Relaxed structures: I-4 InPS4(100) on C2/c CaAl4O7(100)

1 cell of InPS4(100) on 1 of CaAl4O7(100), with [010] along [001]; the film is strained by −2.2% and −3.5% in the plane and +2.4% along its normal. The learned potential PET-MAD placed the film on the substrate, for up to three pairs of terminations. DFT then relaxed up to 6 Å on each side of the interface, with the rest of the substrate held and the rest of the film rigid, and the same atoms of each slab alone.

The interface (24 Al, 6 Ca, 7 In, 42 O, 7 P and 28 S atoms), relaxed in r2SCAN+rVV10:
114
Lattice="5.441 0 0 0 8.8619 0 0 0 51.84" pbc="T T F"
O 3.194 8.642 6.543
Ca 4.058 6.538 6.957
O 4.976 2.255 7.428
O 3.003 4.479 7.363
Al 4.218 0.773 7.614
O 0.117 5.064 7.594
Al 1.886 8.493 7.805
Al 4.449 3.763 8.015
Al 1.705 5.212 8.22
O 2.229 6.866 8.232
O 0.091 8.486 8.262
O 2.783 0.875 8.7
O 4.25 3.864 9.855
O 1.527 4.707 9.907
Al 0.106 8.076 10.151
Al 2.832 0.796 10.437
O 4.891 6.548 10.653
Al 2.738 3.845 10.834
Al 5.406 4.893 10.761
O 1.686 8.389 10.837
O 4.463 0.391 10.87
O 2.262 2.237 11.153
Ca 0.402 1.705 12.288
O 0.402 4.14 12.288
O 3.123 4.722 12.288
Ca 3.123 7.157 12.288
O 1.822 0.466 13.699
O 4.116 2.263 13.748
O 1.395 6.599 13.748
O 4.542 8.396 13.699
Al 3.604 3.909 13.765
Al 0.884 4.953 13.765
Al 3.436 0.766 14.294
Al 0.715 8.095 14.294
O 2.036 3.926 14.657
O 4.756 4.936 14.657
O 3.329 0.505 16.062
O 0.608 8.357 16.062
Al 1.929 3.664 16.425
Al 4.649 5.197 16.425
Al 1.76 0.522 16.954
O 1.249 2.168 16.971
O 3.543 3.965 17.02
O 0.822 4.897 17.02
O 3.97 6.694 16.971
Al 4.481 8.34 16.954
O 4.962 0.291 18.431
Ca 4.962 2.726 18.431
Ca 2.242 6.136 18.431
O 2.242 8.571 18.431
O 3.192 2.17 19.736
Al 2.604 0.564 19.9
O 0.977 4.018 19.906
O 3.738 4.909 19.877
Al 5.355 8.372 19.945
O 0.516 6.744 20.035
Al 2.617 3.657 20.367
Al 5.317 5.22 20.558
O 1.037 0.617 20.795
O 3.76 8.419 20.77
O 2.666 3.695 22.13
O 5.333 4.862 22.417
Al 3.602 8.045 22.505
Al 0.843 0.727 22.606
O 3.083 6.397 22.763
Al 1.144 3.687 23.038
O 5.207 8.289 23.043
O 2.319 0.076 23.207
O 0.338 2.235 23.24
Al 3.616 4.819 23.155
Ca 1.217 6.91 23.888
O 2.125 4.41 24.405
S 4.906 5.243 25.41
S 3.043 7.913 25.774
In 1.535 4.188 26.417
P 3.981 6.546 26.799
S 0.103 7.292 27.889
S 2.518 0.931 28.098
S 2.95 5.308 28.061
S 0.154 3.016 28.168
P 1.468 2.06 29.433
In 4.201 8.622 29.489
S 2.803 3.145 30.54
S 0.37 1.061 30.839
S 5.248 5.399 30.988
S 2.829 7.546 31.27
In 1.46 4.173 32.361
P 4.178 6.466 32.359
S 0.083 7.55 33.449
S 3.124 5.392 33.734
S 2.511 0.956 33.875
S 0.109 3.116 34.157
P 1.458 2.035 35.247
In 4.18 8.604 35.249
S 2.803 3.119 36.336
S 0.404 0.961 36.622
S 5.232 5.387 36.762
S 2.829 7.546 37.045
In 1.46 4.173 38.136
P 4.178 6.466 38.134
S 0.083 7.55 39.224
S 3.124 5.392 39.509
S 2.511 0.956 39.65
S 0.126 3.168 39.961
P 1.462 2.049 41.02
In 4.173 8.579 41.042
S 2.883 3.064 42.093
S 0.413 0.967 42.394
S 5.141 5.514 42.535
S 2.877 7.587 42.963
In 1.936 5.033 43.241
P 4.38 6.639 44.148
S 0.133 7.728 45.171
S 3.236 5.346 45.289

The strained slab of I-4 InPS4(100) alone (7 In, 7 P and 28 S atoms), relaxed in r2SCAN+rVV10:
42
Lattice="5.441 0 0 0 8.8619 0 0 0 33.6" pbc="T T F"
S 5.121 5.292 6.75
S 2.765 7.662 6.864
P 3.973 6.588 7.888
In 0.997 4.989 8.781
S 0.055 7.546 9.056
S 3.218 5.473 9.525
S 2.519 0.968 9.625
S 0.035 3.062 9.999
P 1.465 2.015 11.029
In 4.182 8.532 10.963
S 2.811 3.103 12.121
S 0.415 0.879 12.368
S 5.258 5.379 12.547
S 2.855 7.54 12.832
In 1.485 4.167 13.924
P 4.203 6.46 13.921
S 0.108 7.544 15.011
S 3.15 5.386 15.297
S 2.536 0.95 15.437
S 0.134 3.109 15.72
P 1.483 2.029 16.809
In 4.205 8.597 16.811
S 2.829 3.113 17.898
S 0.429 0.955 18.184
S 5.257 5.381 18.325
S 2.855 7.54 18.607
In 1.485 4.167 19.698
P 4.203 6.46 19.696
S 0.108 7.544 20.786
S 3.15 5.386 21.071
S 2.536 0.95 21.212
S 0.151 3.162 21.523
P 1.487 2.043 22.582
In 4.199 8.573 22.604
S 2.908 3.058 23.655
S 0.438 0.961 23.956
S 5.166 5.508 24.097
S 2.902 7.58 24.526
In 1.961 5.027 24.803
P 4.405 6.632 25.71
S 0.158 7.722 26.733
S 3.261 5.34 26.852
